Relaxed structures: Pnma SrTa2O6(100) on Fm-3m CaF2(110)

1 cell of SrTa2O6(100) on 2 of CaF2(110), with [001] along [001]; the film is strained by +0.7% and −3.2% in the plane and +1.6% along its normal. The learned potential PET-MAD placed the film on the substrate, for up to three pairs of terminations. DFT then relaxed up to 6 Å on each side of the interface, with the rest of the substrate held and the rest of the film rigid, and the same atoms of each slab alone.

The interface (20 Ca, 40 F, 48 O, 8 Sr and 16 Ta atoms), relaxed in r2SCAN+rVV10:
132
Lattice="0 5.4269 0 -7.6747 0 0 0 0 56" pbc="T T F"
F -7.672 1.426 7.339
F -3.835 1.426 7.339
F -7.671 4 7.346
F -3.834 4 7.346
Ca -5.753 2.713 7.526
Ca -1.916 2.713 7.526
Ca -7.673 0 9.197
Ca -3.836 0 9.197
F -5.754 1.349 9.301
F -1.917 1.349 9.301
F -5.754 4.078 9.302
F -1.916 4.078 9.302
F -7.673 1.355 11.184
F -3.836 1.355 11.184
Ca -5.755 2.713 11.22
Ca -1.918 2.713 11.22
F -7.674 4.071 11.185
F -3.836 4.071 11.185
Ca -3.837 0 13.114
Ca 0 0 13.114
F -5.756 1.357 13.114
F -1.919 1.357 13.114
F -5.756 4.07 13.114
F -1.919 4.07 13.114
F -3.837 1.357 15.033
F 0 1.357 15.033
Ca -5.756 2.713 15.033
Ca -1.919 2.713 15.033
F -3.837 4.07 15.033
F 0 4.07 15.033
Ca -3.837 0 16.951
Ca 0 0 16.951
F -5.756 1.357 16.951
F -1.919 1.357 16.951
F -5.756 4.07 16.951
F -1.919 4.07 16.951
F -3.837 1.357 18.87
F 0 1.357 18.87
Ca -5.756 2.713 18.87
Ca -1.919 2.713 18.87
F -3.837 4.07 18.87
F 0 4.07 18.87
F -5.756 1.362 20.777
F -1.919 1.351 20.814
F -5.756 4.072 20.775
F -1.919 4.069 20.782
Ca -7.674 5.426 20.773
Ca -3.839 5.426 20.773
F -7.607 1.361 22.718
F -3.906 1.361 22.718
Ca -5.757 2.733 22.71
Ca -1.919 2.705 22.749
F -7.655 4.059 22.659
F -3.858 4.059 22.659
F -1.919 4.12 24.484
Ca -3.754 5.412 24.533
Ca -0.084 5.412 24.532
F -1.919 1.332 24.596
F -5.758 4.137 24.58
F -5.757 1.446 24.986
O -7.575 4.8 26.739
O -3.943 4.798 26.738
Sr -5.759 3.137 26.803
O -1.924 0.576 28.212
Ta -3.813 0.146 28.381
Ta -0.046 0.148 28.38
O -5.76 5.233 28.639
O -7.316 2.019 28.802
O -4.194 2.022 28.804
O -3.41 4.528 29.916
O -0.433 4.52 29.913
O -1.914 2.296 30.562
Ta -7.609 2.748 30.582
Ta -3.826 2.734 30.579
O -5.747 3.234 30.756
Sr -1.916 0.015 31.775
O -7.414 1.31 31.892
O -4.094 1.312 31.892
O -3.577 3.73 32.425
O -0.244 3.731 32.426
Sr -5.749 5.025 32.635
O -1.92 1.751 33.592
Ta -3.838 2.327 33.743
Ta -0.077 2.308 33.739
O -5.75 2.678 33.771
O -4.205 0.532 34.55
O -7.284 0.541 34.554
O -0.369 3.248 35.365
O -3.45 3.254 35.362
O -1.91 5.389 36.149
Ta -7.659 5.039 36.173
Ta -3.899 5.025 36.176
O -5.754 4.467 36.325
Sr -1.909 2.314 37.28
O -7.412 1.018 37.491
O -4.077 1.017 37.49
O -3.578 4.011 38.015
O -0.244 4.01 38.016
Sr -5.748 2.715 38.221
O -1.903 0.56 39.182
Ta -3.745 0.004 39.33
Ta -7.659 5.415 39.334
O -5.746 5.058 39.362
O -7.291 1.782 40.138
O -4.213 1.774 40.141
O -3.453 4.494 40.957
O -0.371 4.489 40.955
O -1.911 2.348 41.736
Ta -7.591 2.718 41.766
Ta -3.83 2.701 41.762
O -5.743 3.272 41.914
Sr -1.913 5.425 42.87
O -7.418 1.298 43.08
O -4.085 1.295 43.078
O -3.565 3.731 43.611
O -0.253 3.736 43.61
Sr -5.748 5.031 43.779
O -1.914 1.757 44.785
Ta -3.82 2.336 44.935
Ta -0.05 2.328 44.932
O -5.749 2.688 44.912
O -7.28 0.51 45.665
O -4.208 0.504 45.662
O -3.518 3.111 46.624
O -0.307 3.116 46.622
Ta -7.554 5.026 47.276
Ta -3.934 5.025 47.276
O -1.909 5.027 47.377
O -5.747 4.412 47.548
Sr -1.912 2.069 48.29
O -7.606 0.78 48.63
O -3.887 0.777 48.634

The strained slab of Pnma SrTa2O6(100) alone (48 O, 8 Sr and 16 Ta atoms), relaxed in r2SCAN+rVV10:
72
Lattice="0 5.4269 0 -7.6747 0 0 0 0 35.84" pbc="T T F"
O -7.553 4.748 6.993
O -3.969 4.753 6.989
Sr -5.758 3.226 7.319
O -1.923 0.625 8.393
Ta -3.79 0.154 8.58
Ta -0.064 0.153 8.58
O -5.759 5.252 8.878
O -7.307 2.037 9.022
O -4.205 2.041 9.024
O -3.392 4.532 10.119
O -0.451 4.524 10.116
O -1.914 2.297 10.777
Ta -3.829 2.748 10.796
Ta -7.618 2.759 10.8
O -5.749 3.252 10.966
Sr -1.917 0.029 11.991
O -7.415 1.323 12.11
O -4.094 1.326 12.109
O -3.578 3.746 12.639
O -0.245 3.746 12.64
Sr -5.75 5.041 12.85
O -1.921 1.766 13.807
Ta -3.839 2.343 13.958
Ta -0.079 2.323 13.953
O -5.752 2.693 13.986
O -4.206 0.547 14.764
O -7.285 0.557 14.768
O -3.451 3.269 15.576
O -0.37 3.264 15.579
Ta -3.9 5.04 16.391
Ta -7.66 5.054 16.388
O -1.911 5.405 16.364
O -5.755 4.482 16.54
Sr -1.91 2.329 17.495
O -7.413 1.034 17.706
O -4.078 1.033 17.705
O -3.579 4.026 18.23
O -0.245 4.026 18.23
Sr -5.749 2.731 18.436
O -1.904 0.576 19.396
Ta -7.66 0.004 19.548
Ta -3.747 0.02 19.545
O -5.747 5.074 19.577
O -7.292 1.798 20.352
O -4.214 1.789 20.355
O -3.454 4.51 21.172
O -0.372 4.505 21.169
O -1.913 2.364 21.951
Ta -7.592 2.733 21.981
Ta -3.831 2.716 21.977
O -5.744 3.288 22.129
Sr -1.914 0.014 23.085
O -7.419 1.314 23.295
O -4.086 1.311 23.292
O -3.566 3.747 23.825
O -0.254 3.751 23.825
Sr -5.749 5.046 23.994
O -1.915 1.772 24.999
Ta -0.051 2.344 25.147
O -5.75 2.704 25.127
Ta -3.821 2.352 25.15
O -7.282 0.526 25.879
O -4.21 0.519 25.877
O -3.519 3.127 26.839
O -0.308 3.131 26.836
Ta -7.555 5.042 27.491
Ta -3.935 5.041 27.491
O -1.91 5.042 27.591
O -5.748 4.428 27.763
Sr -1.913 2.084 28.504
O -7.607 0.796 28.845
O -3.888 0.793 28.849
